Relaxed structures from a DFT study of these cases:
- the reaction Ti(OCH3)2* + CH3OH(g) → Ti(OCH3)3* + H* (on O) at a top Ti atom (originally bonded to 5 O) on bare rutile TiO2(110)
- a top Ti atom (originally bonded to 5 O) carrying 2 OCH3 (the surface has 2 H on its O atoms) on bare rutile TiO2(110)
- a top Ti atom (originally bonded to 5 O) carrying 3 OCH3 (the surface has 3 H on its O atoms) on bare rutile TiO2(110)

They can include metastable forms and reference structures, such as a clean host or a free molecule. Learned potentials proposed many of the starting structures, and made any amorphous part.

A slab (C3H24O81Ti36), relaxed in r2SCAN+rVV10 with the first 54 atoms held:
144
Lattice="10.9719 0 0 3.3121 10.4601 0 0 0 30" pbc="T T F"
H 0.693 0.504 6
H 3.074 2.247 6
H 5.455 3.991 6
H 7.835 5.734 6
H 10.216 7.477 6
H 12.597 9.221 6
H 6.201 1.511 6.433
O 2.484 1.582 6.391
O 4.865 3.325 6.391
H 8.581 3.255 6.433
H 10.962 4.998 6.433
O 7.245 5.068 6.391
H 2.371 6.741 6.433
O 9.626 6.812 6.391
H 4.751 8.485 6.433
O 12.007 8.555 6.391
H 7.132 10.228 6.433
O 3.415 10.299 6.391
O 6.676 0.872 7.001
O 9.057 2.615 7.001
O 11.438 4.358 7.001
O 2.846 6.102 7.001
O 5.227 7.845 7.001
O 7.608 9.588 7.001
Ti 0 0 8.27
Ti 5.486 0 8.27
O 9.032 0.152 8.27
O 4.321 1.591 8.27
Ti 2.381 1.743 8.27
Ti 7.867 1.743 8.27
O 11.413 1.895 8.27
O 6.701 3.335 8.27
Ti 4.761 3.487 8.27
Ti 10.247 3.487 8.27
O 2.821 3.639 8.27
O 9.082 5.078 8.27
Ti 1.656 5.23 8.27
Ti 7.142 5.23 8.27
O 5.202 5.382 8.27
O 11.463 6.821 8.27
Ti 4.037 6.973 8.27
Ti 9.523 6.973 8.27
O 7.583 7.125 8.27
O 2.871 8.565 8.27
Ti 6.417 8.717 8.27
Ti 11.903 8.717 8.27
O 9.963 8.869 8.27
O 5.252 10.308 8.27
O 6.676 0.872 9.538
O 9.057 2.615 9.538
O 11.438 4.358 9.538
O 2.846 6.102 9.538
O 5.227 7.845 9.538
O 7.608 9.588 9.538
O 0.027 0.001 10.296
O 2.388 1.729 10.301
O 4.762 3.463 10.288
O 7.159 5.215 10.296
O 9.538 6.954 10.294
O 11.941 8.713 10.291
Ti 5.919 4.278 11.43
Ti 10.773 7.839 11.416
O 7.111 2.758 11.544
O 4.809 5.934 11.516
Ti 8.321 6.095 11.464
O 7.206 7.673 11.537
Ti 5.221 7.82 11.535
O 3.307 7.996 11.55
O 9.561 9.41 11.522
Ti 7.643 9.603 11.535
Ti 13.188 9.652 11.483
O 8.645 0.715 11.55
Ti 1.255 0.876 11.63
O 4.755 1.011 11.567
O 10.996 2.459 11.585
Ti 3.488 2.563 11.575
Ti 9.077 2.619 11.603
O 2.419 4.203 11.57
O 9.506 4.519 11.562
O 11.889 6.266 11.569
O 5.692 9.724 11.555
Ti 6.702 0.852 11.714
Ti 11.444 4.356 11.696
Ti 2.873 6.088 11.702
O 2.39 1.732 12.818
O 4.777 3.493 12.831
O 7.155 5.21 12.837
O 9.544 6.965 12.835
O 11.874 8.732 12.815
O 3.329 10.43 12.853
O 8.983 2.655 13.525
O 5.277 7.763 13.466
O 7.671 9.596 13.521
O 6.725 0.82 13.558
O 11.472 4.386 13.564
O 2.904 6.123 13.555
H 1.193 2.136 14.242
H 2.473 0.576 14.379
Ti 7.138 5.173 14.622
Ti 9.596 6.956 14.616
Ti 6.503 8.519 14.617
Ti 11.869 8.721 14.59
Ti 4.692 3.444 14.654
O 11.365 1.913 14.755
O 2.823 8.58 14.818
O 5.323 10.298 14.821
Ti 14.232 10.433 14.83
Ti 5.39 0.032 14.948
Ti 7.972 1.854 14.897
O 11.466 6.884 14.942
O 9.06 0.127 14.957
O 4.587 1.653 15.014
O 6.726 3.371 15.044
Ti 10.297 3.575 15.035
O 2.984 3.8 15.043
O 9.074 5.132 14.997
Ti 1.765 5.181 15.028
O 5.297 5.399 15.011
Ti 4.046 6.977 15.019
O 7.644 7.073 14.954
O 9.973 8.829 14.975
O 5.252 8.081 15.989
O 9.128 2.583 16.07
O 11.473 4.391 16.115
O 2.873 6.227 16.126
O 7.45 9.631 16.076
O 6.777 0.792 16.201
O 3.69 10.293 16.748
H 6.373 1.369 16.859
Ti 5.722 10.001 16.936
O 2.635 1.206 17.488
H 13.629 8.676 17.535
H 12.779 10.252 17.586
H 2.558 3.245 17.665
C 13.745 9.754 17.697
H 1 2.413 17.766
C 2.056 2.353 18.047
H 6.434 7.149 18.362
O 5.744 9.088 18.482
H 4.687 7.32 18.61
H 3.157 9.924 18.704
C 5.664 7.74 18.869
H 2.147 2.316 19.137
H 5.811 7.67 19.95

A slab (C3H24O81Ti36), relaxed in r2SCAN+rVV10 with the first 54 atoms held:
144
Lattice="10.9719 0 0 3.3121 10.4601 0 0 0 30" pbc="T T F"
H 0.693 0.504 6
H 3.074 2.247 6
H 5.455 3.991 6
H 7.835 5.734 6
H 10.216 7.477 6
H 12.597 9.221 6
H 6.201 1.511 6.433
O 2.484 1.582 6.391
O 4.865 3.325 6.391
H 8.581 3.255 6.433
H 10.962 4.998 6.433
O 7.245 5.068 6.391
H 2.371 6.741 6.433
O 9.626 6.812 6.391
H 4.751 8.485 6.433
O 12.007 8.555 6.391
H 7.132 10.228 6.433
O 3.415 10.299 6.391
O 6.676 0.872 7.001
O 9.057 2.615 7.001
O 11.438 4.358 7.001
O 2.846 6.102 7.001
O 5.227 7.845 7.001
O 7.608 9.588 7.001
Ti 0 0 8.27
Ti 5.486 0 8.27
O 9.032 0.152 8.27
O 4.321 1.591 8.27
Ti 2.381 1.743 8.27
Ti 7.867 1.743 8.27
O 11.413 1.895 8.27
O 6.701 3.335 8.27
Ti 4.761 3.487 8.27
Ti 10.247 3.487 8.27
O 2.821 3.639 8.27
O 9.082 5.078 8.27
Ti 1.656 5.23 8.27
Ti 7.142 5.23 8.27
O 5.202 5.382 8.27
O 11.463 6.821 8.27
Ti 4.037 6.973 8.27
Ti 9.523 6.973 8.27
O 7.583 7.125 8.27
O 2.871 8.565 8.27
Ti 6.417 8.717 8.27
Ti 11.903 8.717 8.27
O 9.963 8.869 8.27
O 5.252 10.308 8.27
O 6.676 0.872 9.538
O 9.057 2.615 9.538
O 11.438 4.358 9.538
O 2.846 6.102 9.538
O 5.227 7.845 9.538
O 7.608 9.588 9.538
O 2.388 1.712 10.291
O 4.783 3.47 10.274
O 7.171 5.222 10.29
O 9.55 6.956 10.296
O 11.942 8.703 10.286
O 3.349 10.449 10.292
Ti 5.937 4.287 11.415
Ti 10.804 7.822 11.44
O 8.641 0.712 11.515
O 7.116 2.757 11.536
O 2.416 4.196 11.538
O 4.811 5.932 11.519
Ti 8.337 6.107 11.466
O 7.198 7.671 11.53
Ti 5.211 7.833 11.54
O 9.567 9.415 11.51
Ti 13.199 9.645 11.466
Ti 6.713 0.825 11.61
O 4.77 1.006 11.563
Ti 3.503 2.528 11.551
O 10.993 2.455 11.57
Ti 9.076 2.627 11.578
O 9.506 4.511 11.559
O 11.894 6.256 11.577
O 3.301 7.977 11.567
Ti 7.642 9.581 11.581
O 5.691 9.715 11.58
Ti 1.267 0.892 11.684
Ti 11.465 4.339 11.65
Ti 2.896 6.056 11.716
O 2.413 1.751 12.784
O 4.783 3.506 12.813
O 7.166 5.224 12.831
O 9.541 6.984 12.839
O 11.88 8.736 12.814
O 3.304 10.429 12.851
O 6.751 0.822 13.532
O 8.997 2.607 13.522
O 11.464 4.37 13.546
O 5.249 7.746 13.489
O 7.685 9.547 13.528
O 2.895 6.026 13.574
Ti 4.809 3.435 14.615
Ti 7.191 5.188 14.619
Ti 9.551 6.99 14.63
Ti 11.948 8.742 14.603
Ti 7.892 1.729 14.735
Ti 6.399 8.575 14.673
Ti 0.102 0.068 14.806
O 11.212 1.853 14.888
O 6.759 3.339 14.941
Ti 10.401 3.506 14.919
O 2.804 8.516 14.861
O 5.239 10.18 14.888
O 9.005 0.106 15.024
O 4.641 1.672 14.953
O 9.086 5.112 14.973
Ti 1.686 5.294 15.048
O 5.302 5.335 15.015
O 11.452 6.857 14.974
Ti 4.06 6.955 15.049
O 7.631 7.083 14.959
O 9.972 8.822 15.046
Ti 8.656 10.453 14.974
O 2.957 3.686 15.117
H 2.533 2.854 15.394
O 5.259 7.927 16.05
O 11.502 4.322 16.089
O 2.863 6.156 16.149
O 7.405 9.678 16.092
O 6.708 0.815 16.195
O 9.03 2.626 16.16
H 7.229 0.141 16.644
H 9.503 2.011 16.733
O 3.632 10.318 16.834
Ti 5.635 10.264 16.854
O 2.669 1.533 17.141
H 2.926 8.489 17.527
H 12.751 9.849 17.594
H 4.496 2.295 17.69
C 13.802 9.561 17.723
C 3.448 2.319 18.012
H 3.082 3.349 17.983
O 5.851 9.457 18.434
H 6.944 7.728 18.58
H 5.193 7.536 18.782
H 3.128 9.77 18.752
H 3.384 1.936 19.035
C 6.044 8.188 18.999
H 6.161 8.287 20.081

A slab (C3H24O81Ti36), relaxed in r2SCAN+rVV10 with the first 54 atoms held:
144
Lattice="10.9719 0 0 3.3121 10.4601 0 0 0 30" pbc="T T F"
H 0.693 0.504 6
H 3.074 2.247 6
H 5.455 3.991 6
H 7.835 5.734 6
H 10.216 7.477 6
H 12.597 9.221 6
H 6.201 1.511 6.433
O 2.484 1.582 6.391
O 4.865 3.325 6.391
H 8.581 3.255 6.433
H 10.962 4.998 6.433
O 7.245 5.068 6.391
H 2.371 6.741 6.433
O 9.626 6.812 6.391
H 4.751 8.485 6.433
O 12.007 8.555 6.391
H 7.132 10.228 6.433
O 3.415 10.299 6.391
O 6.676 0.872 7.001
O 9.057 2.615 7.001
O 11.438 4.358 7.001
O 2.846 6.102 7.001
O 5.227 7.845 7.001
O 7.608 9.588 7.001
Ti 0 0 8.27
Ti 5.486 0 8.27
O 9.032 0.152 8.27
O 4.321 1.591 8.27
Ti 2.381 1.743 8.27
Ti 7.867 1.743 8.27
O 11.413 1.895 8.27
O 6.701 3.335 8.27
Ti 4.761 3.487 8.27
Ti 10.247 3.487 8.27
O 2.821 3.639 8.27
O 9.082 5.078 8.27
Ti 1.656 5.23 8.27
Ti 7.142 5.23 8.27
O 5.202 5.382 8.27
O 11.463 6.821 8.27
Ti 4.037 6.973 8.27
Ti 9.523 6.973 8.27
O 7.583 7.125 8.27
O 2.871 8.565 8.27
Ti 6.417 8.717 8.27
Ti 11.903 8.717 8.27
O 9.963 8.869 8.27
O 5.252 10.308 8.27
O 6.676 0.872 9.538
O 9.057 2.615 9.538
O 11.438 4.358 9.538
O 2.846 6.102 9.538
O 5.227 7.845 9.538
O 7.608 9.588 9.538
O 2.427 1.744 10.292
O 4.78 3.462 10.295
O 7.15 5.212 10.288
O 9.545 6.959 10.295
O 11.92 8.705 10.29
O 3.337 10.452 10.273
Ti 8.305 6.073 11.437
Ti 13.172 9.623 11.421
O 8.659 0.712 11.547
O 11.01 2.462 11.527
Ti 5.891 4.266 11.478
Ti 11.424 4.339 11.53
O 9.504 4.51 11.538
O 4.798 5.94 11.518
Ti 2.881 6.073 11.519
O 7.18 7.668 11.541
Ti 10.742 7.841 11.464
O 3.295 7.992 11.52
Ti 1.304 0.936 11.557
O 4.767 1.006 11.607
O 7.145 2.758 11.591
O 2.413 4.215 11.557
O 11.885 6.258 11.554
Ti 5.238 7.851 11.579
O 9.566 9.406 11.551
O 5.683 9.716 11.555
Ti 6.708 0.849 11.695
Ti 3.551 2.554 11.691
Ti 9.072 2.596 11.701
Ti 7.63 9.582 11.659
O 2.371 1.736 12.787
O 7.182 5.224 12.821
O 9.522 6.972 12.838
O 11.915 8.714 12.823
O 3.333 10.426 12.82
O 4.786 3.528 12.855
O 6.777 0.817 13.546
O 11.373 4.345 13.491
O 2.882 6.149 13.505
O 5.196 7.805 13.526
O 9.142 2.608 13.59
O 7.62 9.535 13.553
Ti 7.151 5.182 14.607
Ti 12.518 5.243 14.577
Ti 9.49 6.997 14.629
Ti 11.899 8.742 14.611
Ti 3.404 10.359 14.631
Ti 4.118 6.946 14.743
O 4.505 1.62 14.833
Ti 4.712 3.376 14.831
O 2.9 3.883 14.922
O 5.3 5.45 14.929
O 11.463 6.822 14.938
Ti 5.498 0.081 14.995
O 9.075 0.066 14.995
Ti 7.898 1.698 15.045
O 6.725 3.381 14.969
Ti 10.194 3.451 15.048
O 9.109 5.116 15.01
O 7.617 7.073 15.007
O 2.829 8.488 15
Ti 6.502 8.838 14.978
O 10.021 8.795 14.997
O 11.297 1.75 15.126
O 5.101 10.041 15.057
H 1.106 1.826 15.728
O 6.731 0.852 16.123
O 9.033 2.653 16.147
O 11.656 4.282 16.052
O 7.636 9.614 16.102
O 2.821 6.009 16.18
O 5.249 7.753 16.208
H 2.381 6.693 16.697
H 5.719 7.052 16.671
O 4.433 3.588 16.825
Ti 2.464 3.874 16.884
O 2.058 2.124 17.13
H 3.644 0.962 17.746
H 6.05 2.684 17.728
H 2.064 0.17 17.751
C 5.408 3.559 17.85
H 6.032 4.461 17.796
C 2.582 1.108 17.959
O 2.451 4.556 18.55
H 4.918 3.527 18.826
H 3.693 6.184 18.827
H 2.445 1.382 19.01
C 2.875 5.645 19.319
H 2.043 6.339 19.479
H 3.222 5.298 20.297

A slab (C3H24O81Ti36), relaxed in r2SCAN+rVV10 with the first 54 atoms held:
144
Lattice="10.9719 0 0 3.3121 10.4601 0 0 0 30" pbc="T T F"
H 0.693 0.504 6
H 3.074 2.247 6
H 5.455 3.991 6
H 7.835 5.734 6
H 10.216 7.477 6
H 12.597 9.221 6
H 6.201 1.511 6.433
O 2.484 1.582 6.391
O 4.865 3.325 6.391
H 8.581 3.255 6.433
H 10.962 4.998 6.433
O 7.245 5.068 6.391
H 2.371 6.741 6.433
O 9.626 6.812 6.391
H 4.751 8.485 6.433
O 12.007 8.555 6.391
H 7.132 10.228 6.433
O 3.415 10.299 6.391
O 6.676 0.872 7.001
O 9.057 2.615 7.001
O 11.438 4.358 7.001
O 2.846 6.102 7.001
O 5.227 7.845 7.001
O 7.608 9.588 7.001
Ti 0 0 8.27
Ti 5.486 0 8.27
O 9.032 0.152 8.27
O 4.321 1.591 8.27
Ti 2.381 1.743 8.27
Ti 7.867 1.743 8.27
O 11.413 1.895 8.27
O 6.701 3.335 8.27
Ti 4.761 3.487 8.27
Ti 10.247 3.487 8.27
O 2.821 3.639 8.27
O 9.082 5.078 8.27
Ti 1.656 5.23 8.27
Ti 7.142 5.23 8.27
O 5.202 5.382 8.27
O 11.463 6.821 8.27
Ti 4.037 6.973 8.27
Ti 9.523 6.973 8.27
O 7.583 7.125 8.27
O 2.871 8.565 8.27
Ti 6.417 8.717 8.27
Ti 11.903 8.717 8.27
O 9.963 8.869 8.27
O 5.252 10.308 8.27
O 6.676 0.872 9.538
O 9.057 2.615 9.538
O 11.438 4.358 9.538
O 2.846 6.102 9.538
O 5.227 7.845 9.538
O 7.608 9.588 9.538
O 2.385 1.72 10.289
O 4.786 3.458 10.285
O 7.157 5.207 10.3
O 9.55 6.946 10.295
O 11.951 8.709 10.293
O 3.359 10.432 10.299
Ti 5.907 4.296 11.442
Ti 10.772 7.856 11.426
O 8.652 0.713 11.5
O 11.004 2.461 11.548
O 2.413 4.192 11.53
O 9.494 4.513 11.547
O 4.805 5.922 11.512
Ti 8.342 6.074 11.459
O 11.907 6.263 11.547
O 7.203 7.665 11.519
O 9.584 9.4 11.496
Ti 13.219 9.619 11.492
Ti 6.72 0.824 11.625
Ti 1.216 0.932 11.64
O 4.772 1.005 11.561
Ti 3.524 2.499 11.559
Ti 9.053 2.6 11.567
O 7.12 2.758 11.56
Ti 11.457 4.371 11.634
Ti 2.883 6.045 11.633
Ti 5.237 7.831 11.65
O 3.304 7.977 11.597
Ti 7.609 9.558 11.575
O 5.695 9.71 11.592
O 2.424 1.704 12.789
O 4.728 3.527 12.839
O 7.146 5.237 12.845
O 9.547 6.973 12.838
O 11.912 8.698 12.834
O 10.945 0.019 12.861
O 6.788 0.783 13.498
O 9.043 2.609 13.502
O 11.448 4.414 13.504
O 5.296 7.723 13.527
O 7.719 9.514 13.504
O 2.898 6.004 13.566
H 2.381 0.44 14.084
Ti 7.11 5.225 14.629
Ti 9.574 6.974 14.622
Ti 11.966 8.673 14.614
Ti 4.677 3.408 14.656
O 5.293 10.21 14.654
Ti 8.812 10.458 14.723
Ti 10.96 0.099 14.85
O 4.678 1.621 14.837
O 11.4 1.933 14.807
Ti 10.23 3.538 14.804
Ti 7.938 1.851 14.938
O 2.875 8.592 14.95
Ti 6.391 8.595 14.915
O 9.049 0.09 14.974
O 6.719 3.365 14.954
O 9.082 5.117 14.965
Ti 1.778 5.162 14.975
O 5.265 5.337 15.034
O 11.462 6.816 14.98
Ti 4.032 6.939 15.006
O 7.654 7.089 15.003
O 10.034 8.819 15.015
O 2.9 3.591 15.263
O 9.1 2.623 16.021
O 11.529 4.136 16.04
O 2.836 6.135 16.1
O 5.235 7.889 16.064
O 7.556 9.707 16.085
O 6.749 0.817 16.163
Ti 1.494 2.322 16.447
H 3.728 0.015 16.465
H 7.224 0.154 16.674
O 0.44 0.552 16.726
O 3.03 1.428 16.992
H 4.239 3.045 17.505
H 4.902 1.432 17.836
C 3.988 2.028 17.841
H 3.288 9.302 17.78
H 4.981 9.821 17.892
C 3.947 10.17 17.851
O 1.149 2.81 18.147
H 10.094 3.115 18.413
H 11.111 4.568 18.49
H 0.412 0.281 18.756
C 11.058 3.507 18.751
H 3.586 2.107 18.856
H 11.138 3.395 19.835

A slab (C3H24O81Ti36), relaxed in r2SCAN+rVV10 with the first 54 atoms held:
144
Lattice="10.9719 0 0 3.3121 10.4601 0 0 0 30" pbc="T T F"
H 0.693 0.504 6
H 3.074 2.247 6
H 5.455 3.991 6
H 7.835 5.734 6
H 10.216 7.477 6
H 12.597 9.221 6
H 6.201 1.511 6.433
O 2.484 1.582 6.391
O 4.865 3.325 6.391
H 8.581 3.255 6.433
H 10.962 4.998 6.433
O 7.245 5.068 6.391
H 2.371 6.741 6.433
O 9.626 6.812 6.391
H 4.751 8.485 6.433
O 12.007 8.555 6.391
H 7.132 10.228 6.433
O 3.415 10.299 6.391
O 6.676 0.872 7.001
O 9.057 2.615 7.001
O 11.438 4.358 7.001
O 2.846 6.102 7.001
O 5.227 7.845 7.001
O 7.608 9.588 7.001
Ti 0 0 8.27
Ti 5.486 0 8.27
O 9.032 0.152 8.27
O 4.321 1.591 8.27
Ti 2.381 1.743 8.27
Ti 7.867 1.743 8.27
O 11.413 1.895 8.27
O 6.701 3.335 8.27
Ti 4.761 3.487 8.27
Ti 10.247 3.487 8.27
O 2.821 3.639 8.27
O 9.082 5.078 8.27
Ti 1.656 5.23 8.27
Ti 7.142 5.23 8.27
O 5.202 5.382 8.27
O 11.463 6.821 8.27
Ti 4.037 6.973 8.27
Ti 9.523 6.973 8.27
O 7.583 7.125 8.27
O 2.871 8.565 8.27
Ti 6.417 8.717 8.27
Ti 11.903 8.717 8.27
O 9.963 8.869 8.27
O 5.252 10.308 8.27
O 6.676 0.872 9.538
O 9.057 2.615 9.538
O 11.438 4.358 9.538
O 2.846 6.102 9.538
O 5.227 7.845 9.538
O 7.608 9.588 9.538
O 2.386 1.718 10.277
O 4.771 3.475 10.272
O 7.163 5.219 10.282
O 9.558 6.977 10.292
O 11.937 8.718 10.299
O 3.321 10.449 10.3
Ti 5.922 4.309 11.404
Ti 8.391 6.089 11.419
O 4.749 1.011 11.545
Ti 9.119 2.579 11.528
O 7.107 2.765 11.527
O 2.409 4.207 11.545
O 9.507 4.514 11.527
O 4.8 5.924 11.528
O 7.215 7.679 11.526
Ti 10.817 7.907 11.498
O 9.569 9.426 11.54
O 8.624 0.723 11.556
Ti 1.266 0.818 11.601
Ti 6.658 0.9 11.571
O 10.991 2.463 11.565
Ti 3.46 2.56 11.56
Ti 2.85 6.109 11.596
O 11.887 6.252 11.558
O 3.314 7.987 11.571
Ti 7.644 9.561 11.561
Ti 13.191 9.627 11.559
O 5.7 9.718 11.57
Ti 11.446 4.363 11.697
Ti 5.264 7.793 11.678
O 2.372 1.759 12.778
O 4.767 3.495 12.807
O 7.159 5.228 12.822
O 9.545 6.925 12.827
O 3.33 10.445 12.838
O 11.908 8.692 12.856
O 6.663 0.88 13.528
O 9.002 2.719 13.493
O 2.865 6.084 13.527
O 5.327 7.766 13.527
O 7.664 9.563 13.538
O 11.44 4.372 13.58
H 1.206 2.131 14.1
Ti 7.84 1.88 14.599
Ti 4.691 3.519 14.603
Ti 7.132 5.257 14.594
Ti 9.573 6.915 14.605
O 11.4 1.938 14.667
O 2.906 8.572 14.815
Ti 11.985 8.673 14.784
O 8.942 0.143 14.856
Ti 3.953 6.897 14.878
Ti 6.485 8.748 14.874
O 9.96 8.791 14.858
O 5.292 10.175 14.882
Ti 8.835 10.302 14.906
Ti 3.552 10.455 14.855
O 4.486 1.605 14.999
O 6.696 3.366 14.986
Ti 10.271 3.512 15.048
O 2.977 3.751 15.016
Ti 1.712 5.124 15.019
O 9.056 5.068 14.999
O 5.255 5.362 14.954
O 11.431 6.826 14.988
O 7.638 7.062 14.972
H 3.542 1.394 15.093
O 7.657 9.584 16.048
O 9.112 2.369 16.063
O 11.449 4.31 16.13
O 2.843 6.177 16.069
O 6.836 0.846 16.222
O 5.244 7.814 16.159
O 10.842 0.18 16.678
H 4.826 8.404 16.798
O 11.906 9.049 16.776
Ti 9.104 0.513 16.866
H 5.252 1.873 17.108
C 6.244 1.495 17.356
H 11.67 7.17 17.588
H 6.878 2.323 17.678
C 12.092 8.142 17.852
H 13.158 8.009 18.056
H 6.146 0.767 18.164
O 8.85 0.783 18.61
H 11.595 8.534 18.743
C 8.545 1.034 19.943
H 7.543 1.466 20.037
H 9.27 1.737 20.364
H 8.581 0.107 20.523

A slab (C3H24O81Ti36), relaxed in r2SCAN+rVV10 with the first 54 atoms held:
144
Lattice="10.9719 0 0 3.3121 10.4601 0 0 0 30" pbc="T T F"
H 0.693 0.504 6
H 3.074 2.247 6
H 5.455 3.991 6
H 7.835 5.734 6
H 10.216 7.477 6
H 12.597 9.221 6
H 6.201 1.511 6.433
O 2.484 1.582 6.391
O 4.865 3.325 6.391
H 8.581 3.255 6.433
H 10.962 4.998 6.433
O 7.245 5.068 6.391
H 2.371 6.741 6.433
O 9.626 6.812 6.391
H 4.751 8.485 6.433
O 12.007 8.555 6.391
H 7.132 10.228 6.433
O 3.415 10.299 6.391
O 6.676 0.872 7.001
O 9.057 2.615 7.001
O 11.438 4.358 7.001
O 2.846 6.102 7.001
O 5.227 7.845 7.001
O 7.608 9.588 7.001
Ti 0 0 8.27
Ti 5.486 0 8.27
O 9.032 0.152 8.27
O 4.321 1.591 8.27
Ti 2.381 1.743 8.27
Ti 7.867 1.743 8.27
O 11.413 1.895 8.27
O 6.701 3.335 8.27
Ti 4.761 3.487 8.27
Ti 10.247 3.487 8.27
O 2.821 3.639 8.27
O 9.082 5.078 8.27
Ti 1.656 5.23 8.27
Ti 7.142 5.23 8.27
O 5.202 5.382 8.27
O 11.463 6.821 8.27
Ti 4.037 6.973 8.27
Ti 9.523 6.973 8.27
O 7.583 7.125 8.27
O 2.871 8.565 8.27
Ti 6.417 8.717 8.27
Ti 11.903 8.717 8.27
O 9.963 8.869 8.27
O 5.252 10.308 8.27
O 6.676 0.872 9.538
O 9.057 2.615 9.538
O 11.438 4.358 9.538
O 2.846 6.102 9.538
O 5.227 7.845 9.538
O 7.608 9.588 9.538
O 2.389 1.721 10.286
O 4.77 3.474 10.28
O 7.155 5.214 10.283
O 9.556 6.973 10.287
O 11.941 8.72 10.295
O 3.328 10.451 10.3
Ti 5.912 4.312 11.414
Ti 8.36 6.105 11.414
Ti 6.658 0.904 11.518
O 4.752 1.016 11.541
O 10.999 2.463 11.547
O 7.115 2.767 11.537
O 2.404 4.202 11.54
O 9.5 4.51 11.539
O 4.803 5.925 11.549
O 7.212 7.679 11.548
Ti 10.786 7.916 11.471
O 9.575 9.429 11.549
Ti 13.199 9.626 11.523
O 8.62 0.713 11.551
Ti 1.276 0.848 11.61
Ti 3.466 2.572 11.569
Ti 9.122 2.576 11.572
Ti 11.446 4.388 11.566
O 11.877 6.252 11.555
O 3.312 7.992 11.582
O 5.695 9.72 11.587
Ti 2.861 6.112 11.695
Ti 5.265 7.807 11.68
Ti 7.632 9.589 11.703
O 2.38 1.757 12.79
O 4.774 3.476 12.826
O 7.153 5.234 12.814
O 9.535 6.943 12.806
O 11.909 8.692 12.841
O 3.333 10.45 12.845
O 6.625 0.899 13.517
O 9.042 2.634 13.52
O 11.456 4.365 13.54
O 2.867 6.074 13.543
O 5.311 7.788 13.544
O 7.669 9.605 13.579
H 1.272 2.095 14.248
Ti 7.759 1.824 14.586
Ti 4.697 3.509 14.63
Ti 7.141 5.258 14.582
Ti 9.548 6.949 14.578
O 11.404 1.928 14.728
Ti 12.007 8.601 14.703
Ti 10.381 3.612 14.848
O 2.907 8.571 14.821
Ti 3.499 10.446 14.8
O 9.042 0.146 14.88
O 9.066 5.06 14.928
O 11.442 6.814 14.927
O 9.978 8.783 14.857
O 6.735 3.364 14.965
O 2.982 3.73 15.018
Ti 1.794 5.179 15.029
O 5.269 5.329 14.983
Ti 4.092 6.97 15.023
O 7.659 7.055 14.979
Ti 6.407 8.731 15.006
O 5.238 10.209 14.967
Ti 8.858 10.323 15.034
O 4.534 1.631 15.18
H 3.595 1.421 15.303
O 6.971 0.758 16.114
O 11.45 4.337 16.078
O 2.851 6.18 16.113
O 5.274 7.803 16.107
O 7.677 9.558 16.118
O 9.055 2.457 16.231
O 10.71 0.246 16.746
Ti 8.718 0.346 16.84
O 11.853 8.918 16.772
H 8.539 4.321 17.008
C 8.578 3.276 17.314
H 0.828 1.887 17.376
H 10.151 8.012 17.51
H 1.612 0.299 17.589
C 0.665 0.84 17.649
H 7.58 2.952 17.615
H 11.66 7.044 17.582
C 11.231 8.04 17.699
H 9.268 3.188 18.154
O 8.56 0.605 18.606
H 0.269 0.777 18.664
H 11.402 8.408 18.711
H 8.472 0.892 19.513
